Relaxed structures: P21/m ZrS3(001) on P3221 SiO2(10-10)

4 cells of ZrS3(001) on 3 of SiO2(10-10), with [100] along [0001]; the film is strained by +4.7% and +0.5% in the plane and −1.1% along its normal. The learned potential PET-MAD placed the film on the substrate, for up to three pairs of terminations. DFT then relaxed up to 6 Å on each side of the interface, with the rest of the substrate held and the rest of the film rigid, and the same atoms of each slab alone.

The interface (90 O, 72 S, 45 Si and 24 Zr atoms), relaxed in r2SCAN+rVV10:
231
Lattice="0 5.3827 0 -14.622 0 0 0 0 60.48" pbc="T T F"
O -10.149 4.505 7.055
O -5.275 4.505 7.055
O -0.401 4.505 7.055
Si -9.779 3.753 8.306
Si -4.905 3.753 8.306
Si -0.031 3.753 8.306
O -10.487 2.419 8.848
O -5.613 2.419 8.848
O -0.739 2.419 8.848
O -13.547 4.196 9.402
O -8.673 4.196 9.402
O -3.799 4.196 9.402
O -12.494 1.178 9.992
O -7.62 1.178 9.992
O -2.746 1.178 9.992
Si -11.027 1.794 10.238
Si -6.153 1.794 10.238
Si -1.279 1.794 10.238
Si -13.462 5.38 10.513
Si -8.588 5.38 10.513
Si -3.714 5.38 10.513
O -10.067 0.599 10.744
O -5.193 0.599 10.744
O -0.319 0.599 10.744
O -11.06 2.972 11.34
O -6.186 2.972 11.34
O -1.312 2.972 11.34
O -12.926 4.76 11.897
O -8.052 4.76 11.897
O -3.178 4.76 11.897
Si -12.003 3.579 12.5
Si -7.129 3.579 12.5
Si -2.255 3.579 12.5
O -12.946 2.396 13.064
O -8.072 2.396 13.064
O -3.198 2.396 13.064
O -11.078 4.193 13.665
O -6.204 4.193 13.665
O -1.33 4.193 13.665
O -10.093 1.19 14.233
O -5.219 1.19 14.233
O -0.345 1.19 14.233
Si -13.49 1.794 14.459
Si -8.616 1.794 14.459
Si -3.742 1.794 14.459
Si -11.053 0 14.759
Si -6.179 0 14.759
Si -1.305 0 14.759
O -12.53 0.604 14.985
O -7.656 0.604 14.985
O -2.782 0.604 14.985
O -13.515 2.984 15.554
O -8.641 2.984 15.554
O -3.767 2.984 15.554
O -10.51 4.779 16.151
O -5.636 4.779 16.151
O -0.762 4.779 16.151
Si -14.449 3.588 16.72
Si -9.575 3.588 16.72
Si -4.701 3.588 16.72
O -10.51 2.398 17.288
O -5.636 2.398 17.288
O -0.762 2.398 17.288
O -13.515 4.193 17.886
O -8.641 4.193 17.886
O -3.767 4.193 17.886
O -12.53 1.19 18.454
O -7.656 1.19 18.454
O -2.782 1.19 18.454
Si -11.053 1.794 18.68
Si -6.179 1.794 18.68
Si -1.305 1.794 18.68
Si -13.49 0 18.98
Si -8.616 0 18.98
Si -3.742 0 18.98
O -10.093 0.604 19.206
O -5.219 0.604 19.206
O -0.345 0.604 19.206
O -11.078 2.984 19.774
O -6.204 2.984 19.774
O -1.33 2.984 19.774
O -12.947 4.779 20.372
O -8.073 4.779 20.372
O -3.199 4.779 20.372
Si -12.012 3.588 20.941
Si -7.138 3.588 20.941
Si -2.264 3.588 20.941
O -12.947 2.398 21.509
O -8.073 2.398 21.509
O -3.199 2.398 21.509
O -11.078 4.193 22.107
O -6.204 4.193 22.107
O -1.33 4.193 22.107
O -10.093 1.19 22.675
O -5.219 1.19 22.675
O -0.345 1.19 22.675
Si -13.49 1.794 22.901
Si -8.616 1.794 22.901
Si -3.742 1.794 22.901
Si -1.323 0.027 23.16
Si -11.034 5.37 23.225
Si -6.174 5.362 23.221
O -12.515 0.615 23.445
O -7.646 0.611 23.448
O -2.8 0.589 23.383
O -3.836 2.929 23.992
O -8.571 3.021 23.965
O -13.518 2.989 24.054
O -0.699 4.945 24.547
O -10.475 4.736 24.605
O -5.716 4.654 24.622
Si -14.494 3.717 25.134
Si -9.51 3.559 25.173
Si -4.58 3.647 25.206
O -0.989 2.603 25.529
O -10.333 2.244 25.634
O -3.359 4.536 25.745
O -5.08 2.55 26.323
O -8.524 4.192 26.34
O -13.856 4.423 26.483
O -6.936 0.867 27.117
Si -1.283 2.269 27.079
O -12.018 0.759 27.161
Si -10.774 1.842 27.174
Si -2.998 4.968 27.237
O -2.172 0.959 27.312
Si -13.516 0.31 27.443
Si -8.252 5.368 27.402
Si -5.465 1.477 27.513
O -14.415 1.683 27.511
O -4.502 0.162 27.682
O -9.509 0.896 27.706
O -2.028 3.641 27.688
O -11.019 3.173 27.941
O -5.502 2.245 28.94
S -7.552 4.61 29.499
S -14.228 5.237 29.564
S -8.024 2.645 29.964
S -14.566 3.255 30.101
S -3.508 4.518 30.079
S -3.092 2.507 30.234
S -10.899 4.915 30.158
S -11.122 2.859 30.338
Zr -5.554 3.04 30.793
Zr -12.756 4.055 31.695
Zr -9.269 3.892 31.793
Zr -1.938 3.788 32.012
S -5.452 1.032 32.374
S -9.127 1.134 32.486
S -1.752 1.071 32.476
S -12.794 1.233 32.478
S -7.183 3.776 33.258
S -3.807 3.753 33.509
S -14.562 3.856 33.586
S -11.009 3.862 33.629
Zr -14.596 1.127 34.317
Zr -10.941 1.127 34.317
Zr -7.285 1.127 34.317
Zr -3.63 1.127 34.317
S -12.768 0.104 35.894
S -9.113 0.104 35.894
S -5.457 0.104 35.894
S -1.802 0.104 35.894
S -12.769 2.174 35.868
S -9.113 2.174 35.868
S -5.458 2.174 35.868
S -1.802 2.174 35.868
S -14.598 1.556 38.922
S -10.942 1.556 38.922
S -7.287 1.556 38.922
S -3.631 1.556 38.922
S -14.597 3.625 38.897
S -10.941 3.625 38.897
S -7.286 3.625 38.897
S -3.631 3.625 38.897
Zr -12.769 2.602 40.475
Zr -9.114 2.602 40.475
Zr -5.458 2.602 40.475
Zr -1.803 2.602 40.475
S -12.768 5.29 41.312
S -9.112 5.29 41.312
S -5.457 5.29 41.312
S -1.801 5.29 41.312
S -14.597 2.602 42.328
S -10.941 2.602 42.328
S -7.286 2.602 42.328
S -3.631 2.602 42.328
Zr -14.596 5.289 43.166
Zr -10.941 5.289 43.166
Zr -7.285 5.289 43.166
Zr -3.63 5.289 43.166
S -12.769 0.954 44.718
S -9.113 0.954 44.718
S -5.458 0.954 44.718
S -1.802 0.954 44.718
S -12.768 4.267 44.744
S -9.113 4.267 44.744
S -5.457 4.267 44.744
S -1.802 4.267 44.744
S -14.597 2.405 47.747
S -10.941 2.405 47.747
S -7.286 2.405 47.747
S -3.631 2.405 47.747
S -14.598 0.336 47.772
S -10.942 0.336 47.772
S -7.287 0.336 47.772
S -3.631 0.336 47.772
Zr -12.769 1.382 49.325
Zr -9.114 1.382 49.325
Zr -5.458 1.382 49.325
Zr -1.803 1.382 49.325
S -12.77 4.072 50.172
S -9.114 4.072 50.172
S -5.459 4.072 50.172
S -1.803 4.072 50.172
S -14.598 1.383 51.17
S -10.942 1.383 51.17
S -7.287 1.383 51.17
S -3.631 1.383 51.17
Zr -14.599 4.075 52.021
Zr -10.943 4.075 52.021
Zr -7.288 4.075 52.021
Zr -3.632 4.075 52.021
S -12.768 3.041 53.594
S -9.112 3.041 53.594
S -5.457 3.041 53.594
S -1.801 3.041 53.594
S -12.776 5.111 53.586
S -9.12 5.111 53.586
S -5.465 5.111 53.586
S -1.81 5.111 53.586

The strained slab of P21/m ZrS3(001) alone (72 S and 24 Zr atoms), relaxed in r2SCAN+rVV10:
96
Lattice="0 5.3827 0 -14.622 0 0 0 0 38.4" pbc="T T F"
S -14.452 2.896 7.449
S -10.796 2.896 7.449
S -7.141 2.896 7.449
S -3.485 2.896 7.449
S -14.454 4.968 7.45
S -10.799 4.968 7.45
S -7.143 4.968 7.45
S -3.488 4.968 7.45
Zr -12.625 3.932 9.014
Zr -8.97 3.932 9.014
Zr -5.314 3.932 9.014
Zr -1.659 3.932 9.014
S -12.625 1.239 9.847
S -8.969 1.239 9.847
S -5.314 1.239 9.847
S -1.658 1.239 9.847
S -14.453 3.932 10.865
S -10.797 3.932 10.865
S -7.142 3.932 10.865
S -3.486 3.932 10.865
Zr -14.452 1.238 11.697
Zr -10.797 1.238 11.697
Zr -7.141 1.238 11.697
Zr -3.486 1.238 11.697
S -12.625 2.285 13.248
S -8.97 2.285 13.248
S -5.314 2.285 13.248
S -1.659 2.285 13.248
S -12.625 0.215 13.274
S -8.969 0.215 13.274
S -5.314 0.215 13.274
S -1.658 0.215 13.274
S -14.454 1.667 16.302
S -10.798 1.667 16.302
S -7.143 1.667 16.302
S -3.487 1.667 16.302
S -14.453 3.736 16.277
S -10.798 3.736 16.277
S -7.142 3.736 16.277
S -3.487 3.736 16.277
Zr -12.626 2.713 17.855
Zr -8.97 2.713 17.855
Zr -5.315 2.713 17.855
Zr -1.659 2.713 17.855
S -12.624 0.018 18.692
S -8.969 0.018 18.692
S -5.313 0.018 18.692
S -1.658 0.018 18.692
S -14.453 2.713 19.708
S -10.798 2.713 19.708
S -7.142 2.713 19.708
S -3.487 2.713 19.708
Zr -14.452 0.018 20.546
Zr -10.797 0.018 20.546
Zr -7.141 0.018 20.546
Zr -3.486 0.018 20.546
S -12.625 1.065 22.098
S -8.97 1.065 22.098
S -5.314 1.065 22.098
S -1.659 1.065 22.098
S -12.625 4.378 22.124
S -8.969 4.378 22.124
S -5.314 4.378 22.124
S -1.658 4.378 22.124
S -14.453 2.516 25.127
S -10.798 2.516 25.127
S -7.142 2.516 25.127
S -3.487 2.516 25.127
S -14.454 0.447 25.152
S -10.798 0.447 25.152
S -7.143 0.447 25.152
S -3.487 0.447 25.152
Zr -12.626 1.493 26.704
Zr -8.97 1.493 26.704
Zr -5.315 1.493 26.704
Zr -1.659 1.493 26.704
S -12.626 4.183 27.552
S -8.97 4.183 27.552
S -5.315 4.183 27.552
S -1.659 4.183 27.552
S -14.454 1.495 28.55
S -10.798 1.495 28.55
S -7.143 1.495 28.55
S -3.487 1.495 28.55
Zr -14.455 4.186 29.401
Zr -10.799 4.186 29.401
Zr -7.144 4.186 29.401
Zr -3.488 4.186 29.401
S -12.624 3.152 30.974
S -8.968 3.152 30.974
S -5.313 3.152 30.974
S -1.657 3.152 30.974
S -12.632 5.222 30.966
S -8.977 5.222 30.966
S -5.321 5.222 30.966
S -1.666 5.222 30.966

The interface (90 O, 72 S, 45 Si and 24 Zr atoms), relaxed in r2SCAN+rVV10:
231
Lattice="0 5.3827 0 -14.622 0 0 0 0 60.48" pbc="T T F"
O -13.638 3.945 7.476
O -8.764 3.945 7.476
O -3.89 3.945 7.476
O -11.87 0.761 7.714
O -6.996 0.761 7.714
O -2.122 0.761 7.714
Si -13.154 5.165 8.265
Si -8.28 5.165 8.265
Si -3.406 5.165 8.265
Si -10.784 1.584 8.483
Si -5.91 1.584 8.483
Si -1.036 1.584 8.483
O -14.216 1.032 8.571
O -9.342 1.032 8.571
O -4.468 1.032 8.571
O -11.064 2.802 9.427
O -6.19 2.802 9.427
O -1.316 2.802 9.427
O -12.652 4.863 9.829
O -7.778 4.863 9.829
O -2.904 4.863 9.829
Si -11.986 3.586 10.525
Si -7.112 3.586 10.525
Si -2.238 3.586 10.525
O -12.996 2.469 11.1
O -8.122 2.469 11.1
O -3.248 2.469 11.1
O -11.05 4.16 11.711
O -6.176 4.16 11.711
O -1.302 4.16 11.711
O -10.09 1.18 12.234
O -5.216 1.18 12.234
O -0.342 1.18 12.234
Si -13.493 1.802 12.479
Si -8.619 1.802 12.479
Si -3.745 1.802 12.479
Si -11.053 0 12.78
Si -6.179 0 12.78
Si -1.305 0 12.78
O -12.53 0.604 13.006
O -7.656 0.604 13.006
O -2.782 0.604 13.006
O -13.515 2.984 13.574
O -8.641 2.984 13.574
O -3.767 2.984 13.574
O -10.51 4.779 14.172
O -5.636 4.779 14.172
O -0.762 4.779 14.172
Si -14.449 3.588 14.74
Si -9.575 3.588 14.74
Si -4.701 3.588 14.74
O -10.51 2.398 15.309
O -5.636 2.398 15.309
O -0.762 2.398 15.309
O -13.515 4.193 15.907
O -8.641 4.193 15.907
O -3.767 4.193 15.907
O -12.53 1.19 16.475
O -7.656 1.19 16.475
O -2.782 1.19 16.475
Si -11.053 1.794 16.701
Si -6.179 1.794 16.701
Si -1.305 1.794 16.701
Si -13.49 0 17.001
Si -8.616 0 17.001
Si -3.742 0 17.001
O -10.093 0.604 17.227
O -5.219 0.604 17.227
O -0.345 0.604 17.227
O -11.078 2.984 17.795
O -6.204 2.984 17.795
O -1.33 2.984 17.795
O -12.947 4.779 18.393
O -8.073 4.779 18.393
O -3.199 4.779 18.393
Si -12.012 3.588 18.961
Si -7.138 3.588 18.961
Si -2.264 3.588 18.961
O -12.947 2.398 19.53
O -8.073 2.398 19.53
O -3.199 2.398 19.53
O -11.078 4.193 20.128
O -6.204 4.193 20.128
O -1.33 4.193 20.128
O -10.093 1.19 20.696
O -5.219 1.19 20.696
O -0.345 1.19 20.696
Si -13.49 1.794 20.922
Si -8.616 1.794 20.922
Si -3.742 1.794 20.922
Si -11.053 0 21.222
Si -6.179 0 21.222
Si -1.305 0 21.222
O -12.53 0.604 21.448
O -7.656 0.604 21.448
O -2.782 0.604 21.448
O -13.515 2.984 22.016
O -8.641 2.984 22.016
O -3.767 2.984 22.016
O -10.503 4.767 22.614
O -5.642 4.779 22.616
O -0.747 4.801 22.613
Si -14.454 3.593 23.173
Si -9.526 3.624 23.22
Si -4.723 3.569 23.16
O -5.656 2.332 23.626
O -0.807 2.426 23.713
O -10.417 2.491 23.963
O -13.499 4.157 24.341
O -8.556 4.301 24.322
O -3.808 4.122 24.365
O -2.817 1.121 24.81
O -12.444 1.117 24.864
O -7.654 1.295 24.982
Si -6.132 1.814 25.073
Si -1.357 1.757 25.069
Si -11.015 1.757 25.272
Si -13.502 0.018 25.393
Si -3.776 5.359 25.414
Si -8.528 0.037 25.495
O -0.385 0.557 25.505
O -5.249 0.585 25.61
O -10.018 0.593 25.791
O -6.017 3.12 26.039
O -1.511 2.922 26.191
O -11.27 2.816 26.498
O -13.019 4.738 26.789
O -7.912 4.725 26.832
O -3.257 4.746 26.822
Si -12.711 3.202 27.154
Si -2.743 3.256 27.174
Si -7.062 3.409 27.234
O -13.752 2.11 27.409
O -3.645 2.164 27.757
O -7.643 2.201 27.978
S -5.754 4.041 29.192
S -1.814 3.903 29.324
S -9.215 0.607 29.539
S -1.761 0.574 29.543
S -12.631 3.87 29.511
S -12.777 0.543 29.602
S -5.447 0.677 29.559
S -9.233 3.925 29.604
Zr -3.666 4.891 30.975
Zr -7.36 5.003 31.027
Zr -14.587 4.853 31.055
Zr -10.921 4.968 31.175
S -3.663 2.236 31.839
S -0.003 2.217 31.869
S -10.97 2.251 31.924
S -7.317 2.272 31.881
S -12.843 4.909 32.949
S -5.462 4.909 32.854
S -1.851 4.912 32.853
S -9.101 4.956 32.972
Zr -12.799 2.243 33.731
Zr -9.144 2.243 33.731
Zr -5.488 2.243 33.731
Zr -1.833 2.243 33.731
S -10.972 1.196 35.283
S -7.317 1.196 35.283
S -3.661 1.196 35.283
S -0.006 1.196 35.283
S -10.971 3.265 35.309
S -7.316 3.265 35.309
S -3.66 3.265 35.309
S -0.005 3.265 35.309
S -12.801 1.813 38.337
S -9.145 1.813 38.337
S -5.49 1.813 38.337
S -1.834 1.813 38.337
S -12.8 5.127 38.312
S -9.145 5.127 38.312
S -5.489 5.127 38.312
S -1.834 5.127 38.312
Zr -10.972 0.767 39.89
Zr -7.317 0.767 39.89
Zr -3.661 0.767 39.89
Zr -0.006 0.767 39.89
S -10.971 3.462 40.727
S -7.316 3.462 40.727
S -3.66 3.462 40.727
S -0.004 3.462 40.727
S -12.8 0.767 41.743
S -9.145 0.767 41.743
S -5.489 0.767 41.743
S -1.834 0.767 41.743
Zr -12.799 3.463 42.581
Zr -9.144 3.463 42.581
Zr -5.488 3.463 42.581
Zr -1.833 3.463 42.581
S -10.972 2.415 44.133
S -7.317 2.415 44.133
S -3.661 2.415 44.133
S -0.006 2.415 44.133
S -10.971 4.485 44.159
S -7.316 4.485 44.159
S -3.66 4.485 44.159
S -0.005 4.485 44.159
S -12.8 0.964 47.162
S -9.145 0.964 47.162
S -5.489 0.964 47.162
S -1.834 0.964 47.162
S -12.801 3.033 47.187
S -9.145 3.033 47.187
S -5.49 3.033 47.187
S -1.834 3.033 47.187
Zr -10.972 1.987 48.739
Zr -7.317 1.987 48.739
Zr -3.661 1.987 48.739
Zr -0.006 1.987 48.739
S -10.973 4.68 49.587
S -7.317 4.68 49.587
S -3.662 4.68 49.587
S -0.006 4.68 49.587
S -12.801 1.986 50.585
S -9.145 1.986 50.585
S -5.49 1.986 50.585
S -1.834 1.986 50.585
Zr -12.802 4.677 51.436
Zr -9.146 4.677 51.436
Zr -5.491 4.677 51.436
Zr -1.835 4.677 51.436
S -10.971 0.328 53.008
S -7.315 0.328 53.008
S -3.66 0.328 53.008
S -0.004 0.328 53.008
S -10.979 3.641 53.001
S -7.324 3.641 53.001
S -3.668 3.641 53.001
S -0.013 3.641 53.001
